Relaxed point defects in MgAl4Sb5 (I-4)

Each is one defect in a periodic cell, named by the atoms that it adds and removes. Nearby atoms may have rearranged, and its site needn't be the most stable one. Unless it was free, the lattice is the bulk crystal's, which may come from another functional.

One Mg vacancy (Al20Mg4Sb25), relaxed in r2SCAN:
49
Lattice="0 9.849 0 -9.849 0 0 14.7736 -14.7736 15.6135" pbc="T T T"
Al -5.937 1.952 0.02
Al -1.957 3.855 0.088
Al -7.702 5.533 0.375
Sb -3.977 2.923 1.523
Sb -5.914 7.039 1.491
Sb -2.009 -0.963 1.669
Sb -7.889 1.042 1.662
Sb -0.061 4.922 1.651
Al -2.996 1.082 3.145
Al -0.961 -2.934 3.217
Al 2.94 -0.992 3.156
Al 0.909 2.984 3.246
Mg -4.953 4.963 3.167
Sb -2.915 -3.86 4.749
Sb 1.034 -2.015 4.661
Sb -4.924 0 4.666
Sb -1.059 2.003 4.683
Sb 2.895 3.869 4.754
Al -1.956 -5.869 6.227
Al 1.947 -3.964 6.229
Al 5.906 -1.936 6.281
Mg 0 -0.004 6.304
Al 3.927 1.936 6.269
Sb 5.951 -6.959 7.698
Sb 3.903 -2.924 7.711
Sb -0.007 -4.915 7.812
Sb -2.028 -1.036 7.907
Sb 2.045 1.003 7.902
Al 0.982 -6.88 9.346
Mg 4.931 -4.951 9.303
Al 2.979 -1.033 9.327
Al 6.867 1.003 9.31
Al 8.893 -2.963 9.404
Sb 8.839 -7.894 10.85
Sb 4.964 -9.919 10.93
Sb 1.062 -2.029 10.893
Sb 2.906 -5.925 10.969
Sb 6.892 -3.867 10.98
Al 8.323 -5.687 12.117
Al 3.523 -8.124 12.204
Mg 9.939 -9.837 12.512
Al 1.957 -3.961 12.476
Al 5.949 -11.814 12.575
Sb 3.925 -12.805 14.049
Sb 7.881 -10.853 14.105
Sb 9.879 -4.915 14.093
Sb 11.956 -8.873 14.225
Sb 5.048 -5.183 15.486
Al 10.889 -6.875 15.608

One Al vacancy (Al19Mg5Sb25), relaxed in r2SCAN:
49
Lattice="0 9.849 0 -9.849 0 0 14.7736 -14.7736 15.6135" pbc="T T T"
Al -3.85 7.941 0.008
Sb -6.184 1.748 0.146
Sb -5.939 6.998 1.373
Sb -3.952 2.933 1.462
Sb -0.067 4.939 1.499
Sb -1.979 -0.991 1.671
Al -3.031 1.002 3.055
Mg -4.961 4.988 3.086
Al -1.026 6.859 3.147
Al 3.166 -1.433 3.398
Al 0.701 3.406 3.493
Sb 0.961 -2.037 4.641
Sb -1.12 1.972 4.641
Sb -2.93 -3.914 4.741
Sb -4.919 0.032 4.699
Sb 2.925 3.907 4.748
Al -1.983 -5.892 6.244
Al 1.941 -3.942 6.256
Al -3.917 -1.957 6.264
Mg 0.011 0.01 6.29
Al 3.894 1.948 6.296
Sb 5.922 -6.945 7.722
Sb 3.91 -2.905 7.715
Sb -0.011 -4.936 7.806
Sb -2.027 -1.028 7.878
Sb 2.016 1.032 7.907
Al 3.007 -0.989 9.322
Al 6.875 0.999 9.315
Al 0.996 -6.857 9.393
Mg 4.923 -4.918 9.36
Al 8.864 -2.976 9.37
Sb 8.831 -7.839 10.825
Sb 1.041 -2.012 10.803
Sb 4.945 -9.84 10.906
Sb 2.909 -5.944 11.012
Sb 6.957 -3.901 10.991
Mg 9.943 -9.824 12.43
Al 7.938 -5.916 12.411
Al 2.03 -3.863 12.408
Al 5.947 -11.781 12.462
Al 3.98 -7.89 12.485
Sb 6.033 -6.991 13.939
Sb 3.96 -12.708 13.959
Sb 9.942 -4.939 13.955
Sb 7.89 -10.845 14.064
Sb 11.9 -8.779 14.099
Mg 4.744 -5.059 15.39
Al 12.77 -10.838 15.511
Al 6.867 -8.9 15.581

One Sb vacancy (Al20Mg5Sb24), relaxed in r2SCAN:
49
Lattice="0 9.849 0 -9.849 0 0 14.7736 -14.7736 15.6135" pbc="T T T"
Al -3.829 7.924 0.029
Sb -5.929 7.016 1.398
Sb -3.919 2.95 1.51
Sb -0.041 4.967 1.528
Sb -1.977 -0.996 1.699
Al -3.015 1.003 3.072
Mg -4.954 4.997 3.101
Al -1.032 -2.992 3.176
Al 3.177 -1.463 3.453
Al 0.699 3.43 3.53
Sb 0.96 -2.05 4.675
Sb -4.909 0.032 4.718
Sb -1.106 1.968 4.663
Sb -2.934 -3.912 4.773
Sb 2.937 3.905 4.769
Al -1.98 -5.898 6.261
Al 1.941 -3.958 6.285
Al 5.927 -1.956 6.292
Mg 0.013 0.006 6.311
Al 3.89 1.937 6.315
Sb 5.928 -6.962 7.731
Sb 3.902 -2.901 7.736
Sb -0.013 -4.945 7.831
Sb -2.024 -1.034 7.894
Sb 2.014 1.023 7.925
Al 6.866 0.982 9.333
Al 0.992 -6.871 9.414
Mg 4.935 -4.925 9.351
Al 8.867 -2.978 9.388
Al 2.978 -1.002 9.351
Sb 8.823 -7.854 10.835
Sb 1.021 -2.015 10.848
Sb 4.928 -9.852 10.908
Sb 2.94 -5.967 10.991
Sb 6.956 -3.913 10.99
Al 7.912 -5.933 12.411
Al 2.002 -3.923 12.4
Al 5.907 -1.963 12.446
Mg 9.846 -9.849 12.492
Al 3.952 -7.921 12.499
Sb 3.906 -12.694 13.948
Sb 6.007 -6.996 13.94
Sb 9.92 -5.007 13.963
Sb 7.761 -10.872 14.121
Sb 11.875 -8.81 14.115
Al 9.294 -12.645 15.205
Mg 14.476 -5.089 15.317
Al 12.795 -10.823 15.568
Al 6.876 -8.858 15.611
